Relaxed structures: amorphous SiO2/HfO2 with an oxide layer of 50% Be and 50% Sc

Each slab has the added oxide between SiO2 below and HfO2 above. Learned potentials melted, quenched and relaxed it. DFT then relaxed only its middle, for up to 12 steps.

A slab (Be4Hf24O106Sc4Si24), relaxed in r2SCAN:
162
Lattice="10.5 0 0 0 10.5 0 0 0 28" pbc="T T F"
O 3.771 7.743 5.207
O 9.585 5.311 5.311
O 9.465 2.635 5.434
O 9.933 0.17 5.486
O 1.26 6.575 5.485
O 5.697 9.625 5.488
O 1.648 9.165 5.585
O 7.476 1.032 5.848
Si 2.315 7.725 5.904
O 9.752 8.157 5.864
Si 10.224 6.617 6.049
O 6.062 6.858 5.979
Si 5.131 8.196 5.994
Si 9.016 1.282 6.202
O 4.958 1.707 6.185
Si 9.757 3.975 6.239
Si 0.182 9.459 6.201
Si 6.038 0.501 6.311
O 5.662 4.224 6.553
O 0.708 3.971 6.956
Si 4.71 3.021 7.123
O 3.136 3.356 7.151
Si 5.891 5.716 7.153
O 8.655 4.036 7.428
O 2.402 7.455 7.514
O 9.818 6.382 7.621
O 4.741 8.423 7.565
O 9.345 1.273 7.822
O 0.458 9.829 7.777
O 6.136 0.165 7.871
Si 1.774 3.389 8.021
O 4.539 5.926 8.044
O 7.151 5.95 8.142
Si 8.667 5.42 8.262
Si 3.788 7.325 8.321
O 1.317 1.88 8.452
Si 0.189 0.711 8.611
O 5.104 2.772 8.667
O 1.842 4.332 9.302
Si 6.12 10.294 9.43
O 7.339 9.285 9.715
O 8.962 5.227 9.802
O 3.546 7.61 9.881
Si 5.833 2.621 10.099
O 4.705 9.88 10.066
O 6.531 1.152 10.227
O 10.495 0.72 10.258
O 7.174 3.48 10.361
O 2.089 9.767 10.447
O 9.403 7.929 10.594
Si 3.516 8.992 10.737
Si 1.268 4.53 10.817
Sc 8.967 2.429 10.861
Si 7.833 8.339 10.927
O 0.972 6.13 10.976
O 0.053 3.493 11.124
O 6.84 7.107 11.102
Si 1.421 0.519 11.22
O 2.48 1.717 11.241
O 4.766 2.986 11.224
Sc 7.555 5.305 11.234
Si 10.252 6.952 11.592
O 2.51 4.247 11.81
Si 3.348 2.886 12.025
O 9.209 5.922 12.241
O 3.594 8.819 12.321
O 8.01 9.162 12.348
O 8.386 1.79 12.585
O 0.939 0.27 12.717
O 0.066 7.856 12.926
O 7.713 4.367 13.147
Be 9.358 8.834 13.06
O 5.484 0.06 13.42
Be 7.618 2.908 13.423
O 3.663 2.624 13.544
Be 8.88 5.249 13.54
Hf 7.405 0.297 13.813
Hf 3.945 9.628 14.139
O 9.501 9.818 14.173
Si 0.544 10.352 14.253
O 6.777 2.189 14.435
O 1.595 9.133 14.676
O 9.542 5.821 14.821
O 4.624 6.085 14.836
O 1.816 5.58 14.916
Sc 4.872 2.255 15.037
O 7.221 7.038 15.138
Hf 0.811 7.217 15.201
O 0.453 1.065 15.257
O 3.541 0.634 15.409
O 5.013 8.562 15.361
Si 5.643 7.094 15.526
O 7.3 10.392 15.678
Si 8.546 6.472 15.921
Hf 3.301 5.477 16.219
O 4.552 3.805 16.314
O 9.495 7.676 16.493
O 2.071 7.247 16.756
O 8.704 2.32 17.048
O 5.307 1.569 17.142
O 1.72 2.397 17.128
O 8.078 5.504 17.098
O 5.515 6.724 17.148
Hf 0.009 1.189 17.217
Hf 3.16 0.82 17.381
Hf 7.242 0.76 17.445
O 1.427 10.278 17.713
O 9.162 10.288 17.873
Be 6.806 5.934 17.995
O 3.87 9.611 18.08
O 3.2 4.669 18.179
Hf 5.05 3.297 18.332
O 10.358 4.643 18.391
O 6.798 9.582 18.417
Hf 8.579 3.689 18.528
Sc 1.929 8.407 18.509
Hf 8.791 8.465 18.529
O 6.596 4.543 18.629
Hf 5.213 8.293 18.606
Hf 1.516 3.659 18.67
O 3.489 2.076 19.021
O 7.006 2.117 19.034
O 7.136 7.167 18.994
O 0.021 7.683 19.035
O 10.463 2.148 19.062
O 3.53 7.299 19.119
O 1.733 3.297 20.671
O 5.239 3.296 20.665
O 8.737 3.297 20.668
O 1.738 8.548 20.681
O 5.24 8.549 20.682
O 8.741 8.551 20.683
O 1.737 0.77 20.869
O 5.238 0.769 20.868
O 8.738 0.77 20.876
O 1.739 6.022 20.869
O 5.239 6.022 20.865
O 8.738 6.025 20.87
Hf 3.488 1.886 21.152
Hf 6.987 1.885 21.153
Hf 10.487 1.888 21.157
Hf 3.489 7.139 21.162
Hf 6.988 7.14 21.162
Hf 10.489 7.14 21.163
Hf 5.238 4.549 22.25
Hf 8.736 4.549 22.254
Hf 1.737 4.551 22.256
Hf 1.738 9.804 22.264
Hf 5.237 9.803 22.265
Hf 8.738 9.802 22.268
O 3.489 3.258 22.621
O 6.986 3.255 22.622
O 10.484 3.257 22.629
O 3.488 8.51 22.635
O 6.989 8.507 22.637
O 10.491 8.51 22.639
O 3.487 0.453 22.686
O 6.984 0.451 22.689
O 10.489 0.453 22.69
O 3.489 5.698 22.683
O 6.985 5.697 22.683
O 10.487 5.698 22.683

A slab (Be4Hf24O106Sc4Si24), relaxed in r2SCAN:
162
Lattice="10.5 0 0 0 10.5 0 0 0 28" pbc="T T F"
O 0.125 0.099 5.115
O 0.422 7.996 5.172
O 2.744 9.601 5.322
O 8.546 9.056 5.418
O 8.246 1.367 5.539
Si 1.164 9.407 5.58
O 7.656 3.997 5.723
O 8.871 6.288 5.682
Si 9.131 0.048 5.822
Si 9.46 7.758 5.902
O 4.395 0.877 6.271
O 6.388 6.367 6.259
O 4.925 8.612 6.336
Si 7.792 2.586 6.529
Si 7.702 5.45 6.458
Si 3.871 9.848 6.506
O 3.899 6.18 6.979
Si 5.206 7.167 7.019
O 3.931 3.467 7.083
O 6.352 2.299 7.182
O 1.158 9.436 7.192
Si 4.771 2.083 7.315
O 9.624 7.905 7.538
O 9.299 10.493 7.451
O 8.867 2.793 7.74
Si 3.706 4.853 7.915
Si 10.282 9.322 7.998
O 7.91 5.144 8.063
O 3.472 9.816 8.094
O 2.251 5.004 8.613
O 5.641 7.363 8.584
O 4.45 1.598 8.828
Si 8.786 3.986 8.851
O 4.739 4.798 9.157
O 10.3 4.392 9.346
Si 3.814 0.207 9.382
O 0.202 9.231 9.516
Si 1.301 4.633 9.893
Si 5.361 8.139 10.006
O 7.946 3.426 10.103
O 4.764 9.645 10.111
O 2.618 0.697 10.376
Si 4.974 5.49 10.607
O 1.944 3.294 10.744
O 4.41 7.007 10.701
O 6.572 5.507 10.854
O 6.707 8.341 10.868
O 1.407 5.777 11.06
Si 10.304 9.217 11.075
O 9.583 0.16 11.253
Si 7.486 4.273 11.394
O 9.33 7.98 11.446
Si 2.135 1.764 11.469
O 4.309 4.574 11.762
Be 3.006 3.872 12.093
O 8.837 4.915 12.053
O 1.083 9.12 12.052
Si 6.692 8.987 12.361
O 3.383 2.317 12.471
O 7.398 10.412 12.482
O 1.126 1.377 12.603
O 6.7 3.618 12.622
Si 8.857 0.588 12.654
Si 1.565 6.006 12.694
O 8.849 2.162 12.831
O 5.181 9.379 12.792
Hf 8.927 6.708 12.893
Be 5.373 4.294 13.117
O 2.676 7.111 13.121
O 2.004 4.473 13.194
O 7.226 7.803 13.377
O 0.26 6.45 13.501
Sc 0.962 10.149 13.665
O 5.464 5.686 13.799
O 9.584 10.313 13.9
Si 3.656 2.167 14.14
Hf 8.564 3.647 14.128
O 4.63 3.417 14.345
Be 1.26 3.529 14.305
Si 4.994 9.769 14.348
O 4.058 0.634 14.38
Be 6.629 6.562 14.387
O 8.053 5.713 14.529
Si 2.763 7.731 14.627
O 10.393 3.668 14.83
O 4.13 8.52 14.875
O 2.306 2.504 15.058
O 1.703 8.87 15.16
O 6.329 9.831 15.205
O 7.418 2.786 15.391
Sc 4.635 5.232 15.487
O 2.732 6.357 15.545
O 6.024 6.773 15.903
Sc 7.252 9.93 16.894
O 5.811 4.372 17.019
O 3.461 0.909 17.161
O 8.597 0.997 17.183
O 6.052 1.059 17.169
O 3.105 4.427 17.237
O 8.301 7.911 17.242
Hf 2.177 2.438 17.333
Hf 7.223 2.662 17.309
O 8.444 4.467 17.278
Hf 7.252 6.12 17.262
O 3.526 7.965 17.341
Sc 2.305 9.645 17.25
Hf 2.187 6.431 17.548
O 0.975 0.655 17.55
O 1.016 8.241 17.936
O 0.381 5.891 18.176
O 0.525 2.948 18.382
O 5.982 9.514 18.553
Hf 4.789 0.897 18.698
Hf 9.849 1.047 18.661
Hf 4.635 4.37 18.717
O 5.832 6.271 18.726
Hf 9.705 7.844 18.678
Hf 9.715 4.415 18.783
Hf 4.758 8.018 18.85
O 5.801 2.748 18.994
O 3.27 2.627 19.122
O 8.569 2.65 19.218
O 3.28 6.154 19.235
O 3.407 9.723 19.234
O 9.042 9.702 19.193
O 8.56 6.188 19.264
O 4.529 0.929 20.87
O 9.781 0.931 20.882
O 4.529 4.436 20.875
O 9.78 4.433 20.883
O 4.528 7.929 20.872
O 9.781 7.928 20.882
O 2.002 0.929 21.068
O 7.253 0.931 21.072
O 1.999 4.433 21.062
O 7.254 4.431 21.072
O 1.999 7.927 21.068
O 7.253 7.931 21.075
Hf 3.118 2.682 21.35
Hf 8.371 2.68 21.363
Hf 3.119 6.181 21.355
Hf 8.371 6.183 21.366
Hf 3.117 9.679 21.352
Hf 8.369 9.681 21.364
Hf 0.536 0.929 22.463
Hf 5.779 0.929 22.457
Hf 0.537 4.43 22.464
Hf 5.783 4.431 22.46
Hf 0.534 7.928 22.466
Hf 5.778 7.93 22.461
O 4.486 2.682 22.824
O 9.741 2.681 22.837
O 4.485 6.189 22.833
O 9.738 6.186 22.843
O 4.486 9.682 22.825
O 9.742 9.682 22.835
O 1.683 2.683 22.879
O 6.927 2.68 22.884
O 1.683 6.176 22.886
O 6.927 6.179 22.888
O 1.684 9.677 22.885
O 6.928 9.681 22.888

A slab (Be4Hf24O106Sc4Si24), relaxed in r2SCAN:
162
Lattice="10.5 0 0 0 10.5 0 0 0 28" pbc="T T F"
O 7.008 1.477 5.219
O 7.602 4.289 5.252
O 7.91 9.407 5.304
O 3.692 1.853 5.419
O 3.615 4.779 5.52
O 8.846 6.849 5.477
O 2.352 7.379 5.595
O 5.194 10.15 5.623
O 0.074 8.82 5.827
O 2.514 9.981 5.921
Si 6.789 10.482 5.863
Si 7.038 2.917 5.989
Si 9.007 8.393 6.03
Si 7.943 5.652 6.124
Si 3.836 0.393 6.173
Si 3.943 3.288 6.174
Si 2.973 6.073 6.342
Si 1.629 8.667 6.315
O 6.534 6.389 6.436
O 5.534 3.272 6.529
O 1.665 5.462 7.093
O 8.116 2.613 7.155
O 4.109 6.675 7.348
O 2.869 3.189 7.403
O 8.678 5.124 7.488
O 6.96 10.434 7.484
O 8.649 8.45 7.628
O 0.127 3.354 7.707
O 3.984 0.674 7.778
Si 5.672 6.67 7.768
Si 1.584 4.051 7.871
O 1.655 8.47 7.942
Si 9.042 3.619 8.003
Si 7.398 9.168 8.404
O 6.181 8.06 8.463
O 5.913 5.393 8.736
Si 3.977 0.746 9.347
Si 2.273 8.612 9.435
O 8.28 3.781 9.454
O 1.498 4.311 9.451
O 5.559 0.695 9.703
O 2.973 10.043 9.796
O 3.541 2.193 9.937
Si 6.923 4.627 9.89
O 3.402 7.472 9.873
O 7.465 9.54 9.99
O 0.914 8.401 10.29
O 5.943 3.469 10.482
O 3.739 4.749 10.56
Si 6.442 0.006 10.848
Si 4.387 3.264 10.828
Be 1.714 4.551 10.887
Si 3.473 6.322 11.02
O 7.431 5.602 11.129
O 1.8 6.212 11.376
O 9.782 6.671 11.585
Si 0.686 7.459 11.575
O 7.459 0.8 11.79
O 5.17 10.221 11.909
Si 8.647 5.69 12.243
O 4.336 2.49 12.319
O 1.955 4.006 12.311
O 4.155 6.437 12.422
O 9.173 4.147 12.472
O 1.184 8.348 12.812
Si 4.459 0.866 12.855
O 0.357 2.03 12.863
O 9.62 10.104 12.853
O 2.861 0.611 13.072
Si 8.246 0.338 13.151
Si 9.601 2.886 13.42
Hf 2.21 2.568 13.642
Sc 2.624 5.571 13.642
Sc 0.875 10.344 13.59
O 8.451 1.818 13.838
O 8.372 6.294 13.756
O 7.373 9.797 14.058
O 5.235 0.949 14.242
O 0.78 6.286 14.325
Be 1.383 7.805 14.322
O 2.978 7.506 14.51
Be 6.011 10.21 14.594
O 2.775 4.019 14.794
O 10.024 3.571 14.859
O 1.261 1.472 15.185
Sc 7.322 7.647 15.201
O 5.378 8.915 15.245
O 0.851 9.063 15.165
O 5.325 6.37 15.255
Hf 9.777 5.569 15.421
Si 4.306 7.637 15.351
O 7.997 6.052 16.293
O 8.52 8.574 16.537
Hf 0.248 2.29 16.684
O 6.763 0.493 16.919
O 9.785 0.537 16.945
O 7.032 3.716 16.885
O 0.052 6.922 16.892
O 3.823 7.884 16.884
Hf 10.486 9.018 16.941
O 4.218 0.534 17.07
O 4.505 3.928 17.078
Hf 5.889 5.449 17.107
O 10.144 4.319 17.163
O 6.32 7.531 17.294
Hf 5.637 2.201 17.431
Hf 5.523 9.386 17.489
O 1.825 2.224 17.915
Be 0.235 5.718 17.962
O 1.726 9.276 18.125
Hf 8.247 0.485 18.434
O 1.757 5.699 18.386
Hf 8.064 7.496 18.423
Hf 2.866 0.523 18.484
Hf 8.354 4.002 18.473
Sc 3.079 4.058 18.478
Hf 2.833 7.401 18.546
O 7.033 2.186 18.847
O 9.559 2.277 18.81
O 7.047 5.606 18.762
O 4.286 5.892 18.81
O 9.532 9.158 18.891
O 7.006 9.328 18.862
O 4.239 2.21 18.982
O 9.534 5.835 18.99
O 4.184 9.271 19.005
O 3.12 0.52 20.586
O 8.37 0.503 20.585
O 3.121 4.014 20.579
O 8.37 4.004 20.58
O 3.12 7.523 20.582
O 8.37 7.507 20.583
O 0.4 0.514 20.781
O 5.65 0.511 20.778
O 0.399 4.011 20.781
O 5.649 4.011 20.775
O 0.398 7.516 20.782
O 5.649 7.514 20.777
Hf 4.534 2.262 21.064
Hf 9.786 2.261 21.067
Hf 4.538 5.763 21.061
Hf 9.787 5.76 21.066
Hf 4.533 9.264 21.068
Hf 9.783 9.263 21.07
Hf 1.87 0.516 22.172
Hf 7.119 0.506 22.17
Hf 1.875 4.014 22.167
Hf 7.122 4.006 22.165
Hf 1.872 7.517 22.169
Hf 7.121 7.507 22.168
O 3.168 2.269 22.541
O 8.415 2.255 22.538
O 3.171 5.766 22.533
O 8.419 5.751 22.538
O 3.166 9.268 22.543
O 8.415 9.252 22.544
O 0.725 2.266 22.597
O 5.973 2.26 22.592
O 0.73 5.766 22.592
O 5.977 5.76 22.589
O 0.723 9.268 22.599
O 5.972 9.259 22.596

A slab (Be4Hf24O106Sc4Si24), relaxed in r2SCAN:
162
Lattice="10.5 0 0 0 10.5 0 0 0 28" pbc="T T F"
O 0.666 5.363 5.097
O 9.705 2.914 5.179
O 4.953 0.424 5.538
O 2.442 7.147 5.467
O 10.183 0.298 5.606
O 7.594 1.298 5.617
O 0.193 8.203 5.704
O 2.316 9.972 5.704
Si 10.303 4.247 5.913
O 4.221 5.457 5.946
Si 0.956 6.766 5.921
Si 9.18 1.547 5.956
O 5.508 2.968 6.073
Si 6.073 1.426 6.22
O 6.653 5.391 6.211
O 4.506 8.368 6.166
Si 0.749 9.684 6.169
Si 3.874 9.891 6.241
O 9.153 5.271 6.372
Si 3.725 6.947 6.403
Si 5.353 4.503 6.59
O 0.578 3.699 7.234
Si 7.882 5.614 7.216
O 0.909 6.389 7.52
O 9.308 1.839 7.554
O 6.154 0.969 7.786
O 0.769 9.697 7.803
O 3.804 10.355 7.805
O 7.91 7.113 7.867
O 3.369 6.848 7.999
O 5.13 4.514 8.211
Si 10.492 2.656 8.33
O 7.689 4.542 8.437
O 1.204 1.643 8.707
Si 2.011 6.292 8.706
Si 4.909 0.551 8.755
Si 6.26 4.773 9.313
O 3.934 1.726 9.383
Si 1.15 9.283 9.358
O 10.097 3.549 9.546
Si 7.891 6.932 9.549
O 1.596 7.716 9.549
O 2.081 5.054 9.731
Si 2.377 1.465 9.807
O 6.412 6.306 9.821
O 5.524 10.216 9.973
O 2.198 10.353 10.093
O 9.022 5.919 10.215
O 10.298 9.543 10.21
O 8.048 8.265 10.375
O 5.934 3.9 10.598
Si 9.463 4.438 10.699
O 7.973 0.213 10.877
O 2.065 2.641 10.928
Si 8.943 9.44 11.026
Si 1.832 4.245 11.159
Si 6.387 0.114 11.295
O 8.351 3.458 11.274
O 6.159 1.669 11.712
Si 6.827 3.137 11.711
O 0.261 4.594 11.704
O 2.569 4.805 12.459
O 6.001 9.645 12.498
O 9.221 9.252 12.617
O 6.84 3.588 13.231
Sc 1.249 5.227 13.912
O 10.134 0.893 14.001
Be 6.166 10.096 13.965
Si 9.094 10.17 13.957
O 7.613 0.31 14.234
O 4.604 6.566 14.299
O 7.231 6.897 14.313
Be 5.851 7.491 14.343
O 1.354 7.213 14.438
O 5.119 0.882 14.454
Sc 6.547 2.404 14.666
Be 4.318 5.059 14.787
O 2.654 1.828 14.945
O 10.364 3.938 14.885
Sc 3.201 7.744 14.924
O 2.814 9.736 15.045
Si 3.682 0.639 15.136
Sc 0.719 2.029 15.077
O 5.699 8.919 15.067
O 5.443 4.06 15.248
O 2.77 4.804 15.18
O 9.578 9.109 15.167
Be 0.124 7.747 15.294
O 9.604 6.509 15.563
Si 8.02 6.742 15.64
O 7.674 5.428 16.646
O 7.373 2.742 16.664
O 4.118 0.338 16.775
O 0.63 0.372 16.844
Hf 9.747 4.479 16.791
O 7.68 7.928 16.808
O 0.83 3.004 16.947
O 0.743 8.249 16.892
O 3.904 8.21 16.942
O 7.673 0.018 16.993
O 0.898 5.529 17.011
O 4.295 5.575 17.039
Hf 5.918 9.493 17.057
O 4.168 3.018 17.16
Hf 5.903 4.248 17.193
Hf 2.595 4.396 17.238
Hf 9.465 9.619 17.232
Hf 2.326 9.638 17.286
Hf 7.643 1.665 18.395
Hf 0.633 1.771 18.514
O 9.456 5.829 18.529
Hf 0.741 6.919 18.5
Hf 4.236 6.928 18.512
O 5.857 0.535 18.557
Hf 4.171 1.677 18.555
Hf 7.73 6.825 18.576
O 2.41 0.579 18.689
O 9.426 0.592 18.697
O 9.384 3.137 18.677
O 6.048 5.777 18.728
O 2.511 5.857 18.79
O 5.934 8.352 18.789
O 9.417 8.369 18.88
O 2.373 3.119 18.988
O 6.01 3.062 18.95
O 2.352 8.414 18.95
O 0.672 2.002 20.605
O 4.175 1.999 20.6
O 7.674 2.003 20.599
O 0.681 7.253 20.587
O 4.175 7.251 20.598
O 7.674 7.253 20.59
O 0.681 4.527 20.789
O 4.178 4.527 20.79
O 7.678 4.531 20.788
O 0.679 9.782 20.784
O 4.18 9.778 20.796
O 7.677 9.781 20.791
Hf 2.429 3.412 21.084
Hf 5.928 3.413 21.079
Hf 9.427 3.415 21.084
Hf 2.427 8.664 21.076
Hf 5.928 8.665 21.081
Hf 9.428 8.668 21.07
Hf 0.677 0.747 22.185
Hf 4.179 0.75 22.185
Hf 7.678 0.752 22.183
Hf 0.681 6.004 22.173
Hf 4.179 5.998 22.18
Hf 7.679 6.003 22.176
O 9.429 7.299 22.54
O 2.428 2.044 22.559
O 5.926 2.044 22.554
O 9.421 2.048 22.561
O 2.43 4.854 22.605
O 5.929 4.852 22.604
O 9.43 4.858 22.603
O 2.422 7.296 22.55
O 5.931 7.293 22.553
O 2.424 10.101 22.604
O 5.931 10.102 22.612
O 9.43 10.104 22.601

A slab (Be4Hf24O106Sc4Si24), relaxed in r2SCAN:
162
Lattice="10.5 0 0 0 10.5 0 0 0 28" pbc="T T F"
O 9.567 7.525 5.05
O 6.724 8.22 5.028
O 1.742 6.793 5.506
O 4.538 7.1 5.549
Si 8.147 7.855 5.818
Si 0.199 6.823 6.028
Si 5.357 8.448 5.967
O 7.968 3.675 6.198
O 10.166 5.298 6.278
Si 3.17 6.574 6.278
O 4.016 9.436 6.309
O 6.979 1.038 6.491
O 5.403 3.307 6.479
O 3.407 5.007 6.529
O 8.493 9.266 6.6
O 7.877 6.436 6.662
Si 6.842 2.643 6.826
Si 8.683 5.002 6.884
O 6.141 8.973 7.324
Si 7.304 10.127 7.311
Si 4.506 4.257 7.445
O 0.11 7.643 7.43
O 3.148 7.397 7.682
Si 3.329 9.028 7.757
O 1.824 9.548 8.007
O 6.963 2.756 8.436
O 5.345 5.358 8.358
O 3.683 3.305 8.456
O 8.854 4.557 8.457
Si 0.592 8.653 8.594
O 7.638 0.006 8.838
O 9.391 1.949 9.084
O 4.172 9.455 9.073
O 10.077 9.801 9.077
Si 8.337 3.188 9.158
Si 9.042 0.422 9.523
Si 5.498 5.775 9.908
O 1.126 7.87 9.882
Si 3.698 3.406 10.119
O 4.793 7.171 10.164
O 7.036 5.972 10.351
Si 4.378 8.689 10.548
O 4.768 4.521 10.641
O 7.88 3.354 10.683
O 9.544 6.687 10.739
O 2.284 3.853 10.792
O 4.035 1.989 10.872
O 8.972 0.463 11.117
Si 0.437 7.329 11.213
O 5.621 9.518 11.231
O 10.297 3.905 11.357
Si 8.113 6.432 11.456
O 3.283 8.494 11.723
O 1.394 6.109 11.752
Si 8.804 3.71 11.944
Si 1.236 4.44 11.864
O 7.819 7.765 12.243
O 0.383 8.456 12.4
Si 3.881 1.795 12.478
O 8.297 5.147 12.506
Si 8.671 0.858 12.632
Si 5.879 9.897 12.774
O 7.275 0.188 13.008
O 8.677 2.457 12.958
O 2.411 1.7 13.077
O 4.749 0.54 13.167
O 4.69 2.993 13.286
Sc 2.748 7.295 13.283
O 1.301 4.183 13.448
O 9.921 0.299 13.506
Be 7.222 7.793 13.584
O 4.043 5.783 13.718
Si 0.22 9.4 13.745
O 5.905 8.601 13.767
Be 3.975 4.26 13.996
Be 0.534 5.196 14.344
O 1.132 6.596 14.404
O 1.637 9.839 14.37
O 7.337 6.693 14.62
Sc 1.676 1.438 14.905
O 9.945 8.607 14.942
O 9.615 4.897 15.005
O 3.492 8.084 15.049
Sc 5.154 6.915 15.065
Hf 5.017 1.835 15.153
O 6.883 4.264 15.232
Si 8.085 5.393 15.208
O 3.599 3.591 15.35
Be 0.535 7.56 15.361
O 6.239 0.423 15.613
O 3.415 0.845 15.706
Hf 2.892 9.324 16.479
O 1.224 2.794 16.594
O 5.606 7.849 16.702
O 1.098 8.034 16.712
O 1.163 0.142 16.815
O 4.695 5.473 16.889
O 8.159 5.647 16.874
O 8.516 0.305 16.968
O 1.256 5.357 17.025
O 8.253 8.32 17.007
O 5.32 2.588 17.142
Hf 2.895 4.193 17.133
Hf 6.634 9.623 17.123
Hf 6.444 4.273 17.211
Hf 9.983 9.372 17.232
Sc 10.004 4.169 17.353
O 4.621 10.023 17.47
O 8.048 3.158 17.588
O 3.089 7.964 18.149
Hf 1.306 1.518 18.381
Hf 4.86 6.969 18.439
Hf 4.559 1.207 18.527
Hf 8.504 1.505 18.539
O 3.049 2.686 18.46
Hf 1.333 6.798 18.453
Hf 8.242 6.97 18.529
O 10.203 2.696 18.713
O 10.078 7.989 18.727
O 6.583 0.519 18.838
O 10.114 0.159 18.944
O 6.504 5.44 18.907
O 3.032 5.495 18.928
O 9.963 5.478 18.916
O 6.547 8.092 18.942
O 2.846 0.232 19.018
O 1.269 1.386 20.613
O 4.78 1.387 20.61
O 8.274 1.393 20.61
O 1.277 6.635 20.605
O 4.772 6.638 20.607
O 8.273 6.641 20.604
O 1.274 4.106 20.801
O 4.773 4.108 20.797
O 8.274 4.113 20.805
O 1.272 9.358 20.802
O 4.773 9.36 20.806
O 8.272 9.363 20.801
Hf 3.024 5.224 21.088
Hf 6.522 5.227 21.087
Hf 10.025 5.225 21.087
Hf 3.022 10.472 21.093
Hf 6.523 10.478 21.094
Hf 10.022 10.478 21.094
Hf 1.273 2.639 22.195
Hf 4.774 2.641 22.192
Hf 8.273 2.64 22.196
Hf 1.272 7.886 22.191
Hf 4.772 7.887 22.193
Hf 8.272 7.89 22.189
O 3.025 1.344 22.562
O 6.527 1.346 22.57
O 10.02 1.345 22.57
O 3.024 3.786 22.618
O 6.521 3.789 22.616
O 10.024 3.788 22.619
O 3.023 6.591 22.563
O 6.522 6.595 22.562
O 10.025 6.594 22.559
O 3.02 9.034 22.621
O 6.523 9.036 22.619
O 10.021 9.035 22.618

A slab (Be4Hf24O106Sc4Si24), relaxed in r2SCAN:
162
Lattice="10.5 0 0 0 10.5 0 0 0 28" pbc="T T F"
O 8.241 4.316 5.148
O 5.349 4.508 5.28
O 0.232 5.026 5.267
O 10.277 2.437 5.669
O 2.716 5.594 5.681
O 0.695 7.567 5.737
Si 9.689 3.949 5.853
O 0.072 10.287 5.916
Si 6.854 4.629 5.962
O 8.18 1.117 6.109
Si 1.188 6.043 6.085
O 2.595 9.152 6.096
Si 3.985 4.705 6.206
O 5.634 1.477 6.329
O 3.477 3.138 6.444
Si 0.996 9.025 6.404
Si 9.772 1.103 6.468
O 6.851 6.189 6.472
O 5.046 8.304 6.909
Si 7.044 1.832 7.024
Si 4.295 1.884 7.141
O 6.988 3.467 7.114
Si 3.743 9.258 7.245
Si 5.669 6.847 7.411
O 3.729 0.395 7.459
O 9.613 4.097 7.48
O 4.532 5.652 7.456
O 0.929 5.877 7.695
O 0.747 9.041 8.015
O 9.845 1.242 8.119
O 7.288 1.22 8.52
O 4.702 2.615 8.526
Si 10.188 5.199 8.519
O 3.22 8.6 8.638
O 8.946 6.193 8.803
O 6.398 7.083 8.837
Si 8.73 1.158 9.275
Si 1.771 9.225 9.261
O 2.108 0.201 9.741
Si 7.655 6.557 9.704
O 2.877 3.576 9.912
O 0.356 4.656 9.855
Si 4.264 2.72 10.098
O 9.14 10.344 10.134
O 8.717 2.387 10.37
O 0.763 8.665 10.501
Si 1.637 4.18 10.702
O 7.178 5.376 10.673
O 8.158 7.739 10.696
Be 3.202 0.157 10.809
O 4.146 1.352 10.944
O 5.313 3.636 10.934
Si 10.245 9.741 11.154
O 1.001 3.001 11.573
O 2.15 5.377 11.659
O 3.288 9.353 11.685
Si 6.268 4.618 11.779
Si 8.124 2.316 11.869
O 0.511 0.411 11.992
O 7.127 1.086 12.059
Si 8.02 8.193 12.209
O 9.354 9.157 12.437
O 7.442 3.651 12.521
Si 0.57 1.892 12.583
O 6.542 8.702 12.601
O 9.448 2.229 12.925
O 5.542 5.525 12.865
Si 1.861 5.873 13.162
O 0.345 6.457 13.175
Si 3.051 8.795 13.151
Hf 5.859 0.314 13.385
O 2.962 7.118 13.44
O 8.263 7.111 13.444
O 1.53 1.95 13.869
O 1.747 9.445 13.918
O 4.275 9.418 14.061
O 4.409 1.454 14.249
Si 9.614 6.574 14.225
Be 6.73 8.387 14.214
O 2.082 4.71 14.262
O 7.201 9.828 14.539
Sc 4.755 6.054 14.632
Be 1.451 3.324 14.71
Sc 10.34 9.873 14.678
Sc 8.591 2.936 14.784
O 6.801 1.78 14.867
O 9.331 5.141 14.911
Sc 2.829 0.429 15.031
O 10.075 7.849 15.207
O 5.989 7.565 15.268
O 9.068 0.957 15.394
O 5.324 4.436 15.471
Be 7.487 0.438 15.591
O 0.158 3.118 15.594
Hf 5.078 2.597 15.852
O 1.022 0.253 15.984
O 3.095 2.408 16.441
O 3.879 6.889 16.605
O 3.692 9.956 16.715
O 8.504 3.175 16.821
Hf 5.137 8.531 16.874
O 6.694 10.244 16.905
Hf 10.028 4.65 16.984
O 8.825 6.404 17.035
Hf 10.279 1.469 17.11
O 9.495 9.72 17.123
O 0.988 6.052 17.274
Hf 10.253 7.844 17.317
O 5.894 2.273 17.62
O 0.645 3.268 17.991
Hf 2.759 6.557 18.218
O 1.445 8.327 18.25
O 6.55 8.095 18.268
Hf 2.552 2.771 18.388
Hf 7.921 9.819 18.371
Hf 2.616 10.019 18.445
O 1.222 0.941 18.462
Hf 7.367 3.125 18.503
O 6.369 4.837 18.514
Hf 7.547 6.352 18.557
O 8.745 1.228 18.737
O 3.317 4.665 18.764
O 8.994 4.699 18.913
O 3.919 8.253 18.85
O 3.733 1.175 18.993
O 9.046 8.083 18.974
O 2.571 2.933 20.563
O 7.82 2.927 20.564
O 2.57 6.428 20.563
O 7.819 6.431 20.563
O 2.569 9.927 20.562
O 7.819 9.929 20.564
O 5.098 2.928 20.761
O 10.35 2.928 20.759
O 5.098 6.43 20.759
O 10.348 6.424 20.76
O 5.099 9.929 20.76
O 10.346 9.927 20.76
Hf 3.987 1.178 21.044
Hf 9.235 1.178 21.046
Hf 3.984 4.679 21.047
Hf 9.235 4.676 21.047
Hf 3.984 8.179 21.045
Hf 9.234 8.175 21.046
Hf 1.323 2.927 22.15
Hf 1.322 6.425 22.15
Hf 6.571 6.428 22.149
Hf 1.321 9.926 22.147
Hf 6.572 2.928 22.15
Hf 6.573 9.928 22.151
O 2.619 1.179 22.515
O 7.869 1.181 22.521
O 2.618 4.681 22.522
O 7.866 4.679 22.518
O 2.619 8.178 22.52
O 7.87 8.178 22.522
O 0.177 1.178 22.573
O 5.427 1.178 22.575
O 0.175 4.676 22.576
O 5.425 4.68 22.574
O 0.178 8.176 22.57
O 5.427 8.181 22.573
